Relaxed surfaces of SrNi2In3 (P6/mmm)

Miller indices refer to the conventional cell with roughly a = 10.1 Å, c = 4.2 Å. A slab's termination, or an adsorbate's site, needn't be the most stable one. Unless it was free, the lattice is the bulk crystal's, which may come from another functional.

A (30-31) slab (45 In, 30 Ni and 15 Sr atoms), relaxed in r2SCAN with the first 26 atoms held:
90
Lattice="9.9035 0 0 4.9517 15.6675 0 0 0 27.3624" pbc="T T F"
In 8.454 10.518 11.58
In 11.353 10.518 11.58
Ni 9.903 12.672 12.28
In 4.952 7.315 12.485
Sr 9.903 7.315 12.485
Ni 9.903 1.958 12.69
In 1.45 4.111 13.39
In 8.454 4.111 13.39
Ni 7.215 11.822 13.579
Ni 12.592 11.822 13.579
In 2.476 1.31 13.681
In 7.428 1.31 13.681
Sr 4.952 3.921 13.681
In 2.9 9.144 13.681
In 7.004 9.144 13.681
Sr 4.952 14.366 13.681
Ni 2.688 6.465 13.784
Ni 7.215 6.465 13.784
In 8.454 14.176 13.972
In 11.353 14.176 13.972
Ni 4.952 0.662 14.672
In 4.952 10.972 14.877
Sr 9.903 10.972 14.877
Ni 9.903 5.616 15.083
In 8.454 7.769 15.783
In 11.353 7.769 15.783
Sr 4.952 15.511 7.61
Ni 4.952 10.332 8.43
In 6.452 12.459 8.456
In 13.355 12.459 8.456
In 2.874 1.696 8.66
In 7.03 1.696 8.66
Sr 4.952 6.9 8.772
Sr 9.903 12.487 8.83
In 7.39 9.515 8.928
In 12.417 9.515 8.928
In 8.421 6.726 8.996
In 11.386 6.726 8.996
Ni 2.735 4.309 9.15
Ni 7.168 4.309 9.15
Ni 7.333 14.768 9.173
Ni 12.474 14.768 9.173
Ni 9.903 8.928 9.815
Sr 9.903 3.645 9.868
In 4.952 3.44 10.103
Ni 4.952 14.013 10.272
In 1.445 0.537 11.012
In 8.458 0.537 11.012
Sr 4.952 0.2 11.22
In 2.891 5.534 11.331
In 7.012 5.534 11.331
Ni 2.664 8.143 11.257
Ni 7.24 8.143 11.257
Sr 4.952 10.71 11.277
In 7.397 13.276 11.321
In 12.41 13.276 11.321
Ni 2.683 2.845 11.362
Ni 7.221 2.845 11.362
Sr 9.903 2.35 15.964
In 7.032 12.742 16.024
In 12.775 12.742 16.024
Ni 7.257 15.441 15.984
Ni 12.55 15.441 15.984
In 2.487 4.984 16.062
In 7.417 4.984 16.062
Sr 4.952 7.542 16.093
Ni 7.23 10.142 16.09
Ni 12.577 10.142 16.09
In 3.501 2.088 16.448
In 6.402 2.088 16.448
Ni 4.952 4.222 17.109
In 4.952 14.778 17.164
Ni 9.903 9.362 17.553
Sr 9.903 14.709 17.634
Ni 2.281 3.515 18.228
Ni 7.622 3.515 18.228
Ni 7.156 13.922 18.214
Ni 12.651 13.922 18.214
In 7.332 8.781 18.409
In 12.475 8.781 18.409
In 8.42 11.545 18.367
In 11.387 11.545 18.367
Sr 9.903 6.22 18.559
Sr 4.952 11.391 18.599
In 2.046 0.8 18.701
In 7.857 0.8 18.701
In 3.47 5.684 18.896
In 6.433 5.684 18.896
Ni 4.952 7.823 18.966
In 9.903 2.965 19.22

A (21-31) slab (36 In, 24 Ni and 12 Sr atoms), relaxed in r2SCAN with the first 30 atoms held:
72
Lattice="10.825 0 0 -1.0011 13.1712 0 0 0 25.8146" pbc="T T F"
In 1.758 8.475 11.066
Ni 2.834 10.938 11.134
Sr 8.942 4.208 11.172
Ni 3.529 4.048 11.358
In 4.849 12.701 11.383
In 5.794 2.518 11.605
Sr 5.294 9.104 11.605
In 5.738 5.507 11.828
Ni 8.059 0.988 11.853
Sr 2.647 0.829 12.039
Ni 7.753 7.269 12.077
In 8.829 9.732 12.145
Ni 9.518 12.325 12.324
In 3.085 6.395 12.591
In 1.264 4.035 12.907
In 0.763 10.621 12.907
In 10.268 1.675 13.224
Ni 2.834 8.917 13.49
Ni 5.6 0.801 13.738
In 3.523 11.51 13.67
Sr -0.119 7.242 13.775
In 7.615 2.564 13.986
Ni 5.294 7.082 13.961
In 7.559 5.553 14.209
Sr 7.058 12.138 14.209
In 7.502 8.541 14.432
Ni 9.824 4.023 14.457
Sr 4.411 3.863 14.643
Ni 9.518 10.304 14.68
In -0.231 12.767 14.749
In 7.153 11.203 7.805
In -0.142 5.309 8.26
In 5.642 8.812 8.275
Ni 10.547 2.692 8.542
In 2.809 9.543 8.496
Sr 7.349 1.477 8.555
Sr 3.537 5.974 8.661
Ni 1.026 7.584 8.849
In 4.037 2.449 8.961
In 2.728 12.582 9.011
Ni 1.742 1.144 9.053
Sr -0.298 10.856 9.176
In 7.066 6.433 9.274
Ni 4.875 11.146 9.294
Ni 5.772 4.187 9.656
Ni 7.743 9.121 9.806
In 1.469 3.485 10.043
In 10.294 0.841 10.262
In 9.7 7.454 10.28
In 7.44 11.753 10.619
Ni 1.086 5.933 10.813
Ni 1.387 2.173 14.973
In 3.539 0.675 15.493
In 4.953 9.621 15.46
In 3.157 7.242 15.62
In 1.144 4.607 15.847
Ni 4.496 12.232 15.877
Ni 7.438 3.891 16.259
In 6.325 1.433 16.447
Ni 7.601 10.018 16.463
Sr 1.769 10.422 16.541
In 9.341 5.572 16.743
Ni 0.837 6.965 16.707
In 9.698 8.604 16.835
Ni 1.399 0.395 17.008
Sr 9.781 2.048 17.107
Ni 3.206 5.175 17.216
Sr 6.286 7.141 17.341
In 9.429 11.669 17.3
In 2.536 2.622 17.606
In 6.315 11.855 17.58
In 5.385 3.982 17.783

A (20-21) slab (36 In, 24 Ni and 12 Sr atoms), relaxed in r2SCAN:
72
Lattice="9.9035 0 0 4.9517 12.246 0 0 0 27.6438" pbc="T T F"
In 7.114 1.873 7.562
Ni 7.136 4.203 8.522
Ni 2.788 4.209 8.598
Sr 4.952 6.573 8.618
In 8.451 6.408 8.817
In 11.398 6.426 8.808
Ni 4.996 10.063 8.841
Sr 10.001 3.158 8.93
In 4.9 2.941 9.218
In 7.371 9.124 9.176
In 12.488 9.124 9.18
In 13.41 12.117 9.332
In 6.477 12.183 9.331
Sr 9.901 11.767 9.566
Ni 9.92 8.393 9.929
Ni 2.682 2.092 10.289
Ni 7.265 2.06 10.321
In 6.998 4.708 10.918
In 2.905 4.755 10.972
Ni 7.213 7.297 11.231
Ni 12.601 7.337 11.233
Ni 9.896 1.029 11.346
Sr 4.966 9.828 11.727
In 8.476 9.551 11.918
In 11.356 9.571 11.933
In 2.501 0.136 12.195
In 7.424 0.126 12.198
Sr 9.909 6.244 12.284
In 4.95 6.27 12.391
In 1.447 2.902 12.577
In 8.464 2.907 12.589
Sr 4.951 2.668 12.848
Ni 9.91 11.542 13.079
Ni 2.631 5.121 13.549
Ni 7.257 5.115 13.492
In 7.074 7.794 13.818
In 12.733 7.804 13.826
Ni 7.272 10.477 14.094
Ni 12.55 10.483 14.152
Ni 9.897 4.056 14.565
Sr 9.904 0.684 14.796
In 3.505 0.45 15.067
In 6.391 0.445 15.054
In 4.953 9.328 15.253
In 2.451 3.216 15.448
In 7.432 3.226 15.446
Sr 9.898 9.354 15.36
In 8.451 6.027 15.711
In 11.331 6.046 15.726
Sr 4.937 5.77 15.917
Ni 4.96 2.323 16.298
Ni 7.206 8.261 16.411
Ni 12.594 8.301 16.413
In 6.998 10.843 16.672
In 12.809 10.89 16.726
Ni 7.591 1.292 17.323
Ni 2.27 1.26 17.354
Ni 9.886 7.205 17.715
Sr 9.906 3.831 18.077
In 3.426 3.414 18.313
In 6.397 3.481 18.312
In 9.955 0.41 18.426
In 7.319 6.474 18.464
In 12.436 6.474 18.467
Sr 4.854 0.194 18.713
Ni 4.908 5.535 18.803
In 8.409 9.172 18.836
In 11.356 9.19 18.827
Sr 4.951 9.025 19.026
Ni 7.115 11.389 19.045
Ni 12.671 11.395 19.121
In 7.741 1.479 20.082
